Relaxed surfaces of CoNb11As4Te12 (Pm)

Miller indices refer to the conventional cell with roughly a = 10.3 Å, b = 7.2 Å, c = 10.3 Å, beta = 120.1°. A slab's termination, or an adsorbate's site, needn't be the most stable one. Unless it was free, the lattice is the bulk crystal's, which may come from another functional.

A (001) slab (8 As, 2 Co, 22 Nb and 24 Te atoms, net moment 3.4 μB), relaxed in r2SCAN with the first 23 atoms held:
56
Lattice="7.2291 0 0 0 10.4716 0 0 0 31.4267" pbc="T T F"
Nb 1.862 9.855 12.729
Nb 5.368 9.855 12.729
Te 1.772 2.005 13.466
Te 5.457 2.005 13.466
Te 3.615 8.426 14.345
Te 0 8.569 14.373
Co 0 0.622 14.89
Nb 3.615 0.614 15.018
Te 3.615 3.238 16.414
Te 0 3.26 16.408
As 1.784 0.018 16.855
As 5.445 0.018 16.855
Te 1.807 6.461 16.864
Te 5.422 6.461 16.864
Nb 3.615 8.568 17.32
Nb 0 8.548 17.354
Nb 0 1.323 18.348
Nb 3.615 1.301 18.355
Nb 1.801 3.969 18.439
Nb 5.428 3.969 18.439
Nb 1.745 7.191 19.508
Nb 5.484 7.191 19.508
As 3.615 5.272 19.864
Te 0 8.473 7.361
Te 3.615 8.462 7.356
Te 1.81 1.376 7.801
Te 5.42 1.376 7.801
As 1.808 5.219 7.928
As 5.421 5.219 7.928
Nb 0 3.428 8.512
Nb 3.615 3.426 8.531
Nb 0 6.563 9.299
Nb 3.615 6.558 9.299
Nb 1.814 9.324 9.356
Nb 5.415 9.324 9.356
Nb 1.768 1.978 10.525
Nb 5.461 1.978 10.525
As 3.615 0.065 10.848
As 0 0.042 10.896
Te 0 4.113 11.114
Te 3.615 4.062 11.151
Te 1.814 7.324 11.276
Te 5.415 7.324 11.276
As 0 5.249 19.997
Te 0 9.317 19.984
Te 3.615 9.263 19.967
Te 1.819 2.002 20.372
Te 5.41 2.002 20.372
Nb 1.962 4.576 21.843
Nb 5.267 4.576 21.843
Te 1.797 7.347 22.515
Te 5.433 7.347 22.515
Co 0 5.75 23.211
Te 0 3.302 23.457
Te 3.615 3.061 23.572
Nb 3.615 5.729 23.704

A (001) slab (8 As, 2 Co, 22 Nb and 24 Te atoms, net moment 4.5 μB), relaxed in r2SCAN with the first 30 atoms held:
56
Lattice="7.2291 0 0 0 10.4716 0 0 0 32.9448" pbc="T T F"
Nb 1.745 1.941 12.008
Nb 5.484 1.941 12.008
As 3.615 0.022 12.363
As 0 10.467 12.438
Te 3.615 4.007 12.48
Te 0 4.069 12.484
Te 1.808 7.23 12.87
Te 5.421 7.23 12.87
Nb 1.862 9.855 14.247
Nb 5.368 9.855 14.247
Te 1.772 2.005 14.984
Te 5.457 2.005 14.984
Te 3.615 8.426 15.863
Te 0 8.569 15.891
Co 0 0.622 16.408
Nb 3.615 0.614 16.536
Te 3.615 3.238 17.932
Te 0 3.26 17.926
As 1.784 0.018 18.373
As 5.445 0.018 18.373
Te 1.807 6.461 18.382
Te 5.422 6.461 18.382
Nb 3.615 8.568 18.838
Nb 0 8.548 18.872
Nb 0 1.323 19.866
Nb 3.615 1.301 19.873
Nb 1.801 3.969 19.957
Nb 5.428 3.969 19.957
Nb 1.745 7.191 21.026
Nb 5.484 7.191 21.026
Co 0 5.916 8.247
Te 0 8.449 8.838
Te 3.615 8.385 8.884
Te 1.799 1.272 9.295
Te 5.43 1.272 9.295
As 1.856 5.175 9.382
As 5.373 5.175 9.382
Nb 3.615 3.302 9.905
Nb 0 3.36 9.911
Nb 0 6.547 10.891
Nb 3.615 6.515 10.856
Nb 1.816 9.195 10.899
Nb 5.413 9.195 10.899
As 3.615 5.265 21.351
As 0 5.254 21.48
Te 0 9.321 21.496
Te 3.615 9.255 21.501
Te 1.809 2.004 21.895
Te 5.42 2.004 21.895
Nb 1.916 4.642 23.307
Nb 5.313 4.642 23.307
Te 1.708 7.292 24.019
Te 5.522 7.292 24.019
Te 3.615 3.156 25.032
Te 0 3.619 25.047
Nb 3.615 5.817 25.175
